Relaxed structures: Pmmn RuB2(001) on Pbcn BiVO4(010)

4 cells of RuB2(001) on 2 of BiVO4(010), with [110] along [001]; the film is strained by +3.9% and −4.6% in the plane and +0.3% along its normal. The learned potential PET-MAD placed the film on the substrate, for up to three pairs of terminations. DFT then relaxed up to 6 Å on each side of the interface, with the rest of the substrate held and the rest of the film rigid, and the same atoms of each slab alone.

The interface (48 B, 16 Bi, 64 O, 24 Ru and 16 V atoms), relaxed in r2SCAN+rVV10:
168
Lattice="0 5.2567 0 -10.0275 0 0 0 0 50.4" pbc="T T F"
O -6.762 0.197 7.699
O -1.748 0.197 7.699
O -8.287 2.43 7.706
O -3.273 2.43 7.706
V -7.521 1.311 8.655
V -2.508 1.311 8.655
Bi -10.027 3.939 8.674
Bi -5.013 3.939 8.674
O -8.797 0.415 9.573
O -3.784 0.415 9.573
O -6.24 2.207 9.567
O -1.226 2.207 9.567
O -8.829 3.08 10.419
O -3.815 3.08 10.419
O -6.212 4.799 10.416
O -1.198 4.799 10.416
V -7.521 3.944 11.256
V -2.508 3.944 11.256
Bi -5.014 1.316 11.366
Bi 0 1.316 11.366
O -6.806 2.84 12.289
O -1.792 2.84 12.289
O -8.235 5.048 12.29
O -3.222 5.048 12.29
O -5.751 0.214 13.646
O -0.737 0.214 13.646
O -9.29 2.415 13.646
O -4.276 2.415 13.646
Bi -7.521 3.942 14.54
Bi -2.507 3.942 14.54
V -5.014 1.314 14.693
V 0 1.314 14.693
O -8.749 0.438 15.549
O -3.735 0.438 15.549
O -6.293 2.19 15.549
O -1.279 2.19 15.549
O -8.749 3.066 16.358
O -3.735 3.066 16.358
O -6.293 4.819 16.358
O -1.279 4.819 16.358
V -5.014 3.942 17.214
V 0 3.942 17.214
Bi -7.521 1.314 17.366
Bi -2.507 1.314 17.366
O -5.751 2.842 18.261
O -0.737 2.842 18.261
O -9.29 5.043 18.261
O -4.276 5.043 18.261
O -6.783 0.214 19.608
O -1.769 0.214 19.608
O -8.258 2.415 19.608
O -3.244 2.415 19.608
Bi -5.014 3.942 20.503
Bi 0 3.942 20.503
V -7.521 1.314 20.655
V -2.507 1.314 20.655
O -8.799 0.438 21.511
O -3.786 0.438 21.511
O -6.242 2.19 21.511
O -1.228 2.19 21.511
O -8.799 3.066 22.32
O -3.786 3.066 22.32
O -6.242 4.819 22.32
O -1.228 4.819 22.32
V -7.521 3.942 23.176
V -2.507 3.942 23.176
Bi -5.014 1.314 23.329
Bi 0 1.314 23.329
O -6.783 2.842 24.224
O -1.769 2.842 24.224
O -8.258 5.043 24.224
O -3.244 5.043 24.224
O -5.687 0.238 25.522
O -9.229 2.399 25.505
O -4.299 2.518 25.595
O -0.836 0.309 25.678
Bi -7.488 3.924 26.351
V -4.986 1.344 26.592
V -0.027 1.427 26.624
Bi -2.612 4.016 26.594
O -3.709 0.577 27.426
O -6.36 2.176 27.421
O -8.876 0.402 27.541
O -1.182 2.351 27.514
O -8.715 3.047 28.088
O -6.37 4.865 28.199
O -3.923 3.318 28.387
O -1.294 4.802 28.594
Bi -7.569 1.303 29.056
V -9.912 3.878 29.088
V -5.159 4.102 29.246
Bi -2.174 1.305 29.867
O -4.607 0.175 30.165
O -0.273 2.587 30.18
O -6.024 2.998 30.229
O -8.989 4.797 30.168
Ru -6.846 2.339 32.05
Ru -9.437 3.66 31.986
Ru -4.394 0.977 32.061
Ru -1.912 4.93 32.081
B -9.855 0.333 32.761
B -6.45 0.415 32.806
B -2.342 1.624 32.767
B -8.909 1.752 32.788
B -7.409 4.251 32.778
B -3.896 4.326 32.841
B -4.841 2.89 32.854
B -1.406 3.068 32.859
B -4.917 0.246 33.943
B -1.359 0.439 33.923
B -7.435 1.571 33.946
B -9.91 2.872 33.923
B -6.393 3.078 33.936
B -8.902 4.404 33.908
B -3.867 1.755 33.963
B -2.413 4.164 33.991
Ru -9.405 1.008 34.83
Ru -1.885 2.29 34.847
Ru -6.918 4.942 34.827
Ru -4.397 3.629 34.859
Ru -4.393 1.003 36.022
Ru -6.909 2.309 36.02
Ru -9.405 3.63 36.012
Ru -1.898 4.927 36.023
B -9.925 0.248 36.882
B -6.389 0.433 36.883
B -2.404 1.563 36.882
B -8.896 1.748 36.883
B -4.911 2.877 36.882
B -1.375 3.062 36.883
B -7.418 4.191 36.882
B -3.882 4.376 36.883
B -4.912 0.249 37.992
B -1.374 0.433 37.992
B -7.419 1.563 37.992
B -3.881 1.748 37.992
B -9.926 2.878 37.992
B -6.388 3.062 37.992
B -2.405 4.192 37.992
B -8.895 4.376 37.992
Ru -9.408 0.999 38.857
Ru -1.887 2.313 38.857
Ru -4.394 3.627 38.857
Ru -6.901 4.941 38.857
Ru -4.401 1 40.024
Ru -6.907 2.314 40.024
Ru -9.414 3.628 40.024
Ru -1.894 4.942 40.024
B -9.945 0.232 40.913
B -6.374 0.454 40.914
B -2.424 1.546 40.913
B -8.881 1.768 40.914
B -4.931 2.86 40.913
B -1.361 3.082 40.914
B -7.438 4.174 40.913
B -3.868 4.396 40.914
B -4.884 0.303 42.066
B -1.406 0.384 42.063
B -7.391 1.617 42.066
B -3.913 1.698 42.063
B -9.898 2.931 42.066
B -6.42 3.013 42.063
B -2.377 4.245 42.066
B -8.927 4.327 42.063
Ru -9.412 0.999 42.746
Ru -1.892 2.313 42.746
Ru -4.399 3.627 42.746
Ru -6.906 4.941 42.746

The strained slab of Pmmn RuB2(001) alone (48 B and 24 Ru atoms), relaxed in r2SCAN+rVV10:
72
Lattice="0 5.2567 0 -10.0275 0 0 0 0 24" pbc="T T F"
Ru -4.43 1.062 6.67
Ru -6.937 2.376 6.67
Ru -9.444 3.69 6.67
Ru -1.923 5.004 6.67
B -9.93 0.352 7.357
B -6.452 0.457 7.357
B -2.409 1.666 7.357
B -8.959 1.771 7.357
B -4.916 2.98 7.357
B -1.438 3.086 7.357
B -7.423 4.294 7.357
B -3.945 4.4 7.357
B -4.958 0.293 8.518
B -1.396 0.516 8.518
B -7.465 1.608 8.518
B -3.903 1.83 8.518
B -9.972 2.922 8.518
B -6.41 3.144 8.518
B -2.451 4.236 8.518
B -8.916 4.458 8.518
Ru -9.444 1.062 9.395
Ru -1.924 2.376 9.395
Ru -4.431 3.69 9.395
Ru -6.937 5.004 9.395
Ru -4.431 1.062 10.577
Ru -6.937 2.376 10.577
Ru -9.444 3.69 10.577
Ru -1.924 5.004 10.577
B -9.959 0.312 11.445
B -6.423 0.497 11.446
B -2.438 1.626 11.445
B -8.93 1.811 11.446
B -4.945 2.94 11.445
B -1.409 3.125 11.446
B -7.452 4.255 11.445
B -3.916 4.439 11.446
B -4.946 0.313 12.555
B -1.408 0.497 12.555
B -7.453 1.627 12.555
B -3.915 1.811 12.555
B -9.96 2.941 12.555
B -6.422 3.125 12.555
B -2.439 4.255 12.555
B -8.928 4.439 12.555
Ru -9.442 1.062 13.42
Ru -1.921 2.376 13.42
Ru -4.428 3.69 13.42
Ru -6.935 5.005 13.42
Ru -4.434 1.063 14.586
Ru -6.941 2.378 14.586
Ru -9.448 3.692 14.586
Ru -1.928 5.006 14.586
B -9.979 0.295 15.476
B -6.408 0.517 15.477
B -2.458 1.609 15.476
B -8.915 1.832 15.477
B -4.965 2.924 15.476
B -1.395 3.146 15.477
B -7.472 4.238 15.476
B -3.901 4.46 15.477
B -4.918 0.366 16.629
B -1.44 0.448 16.625
B -7.425 1.681 16.629
B -3.947 1.762 16.625
B -9.932 2.995 16.629
B -6.454 3.076 16.625
B -2.411 4.309 16.629
B -8.961 4.39 16.625
Ru -9.446 1.062 17.309
Ru -1.926 2.376 17.309
Ru -4.433 3.691 17.309
Ru -6.939 5.005 17.309
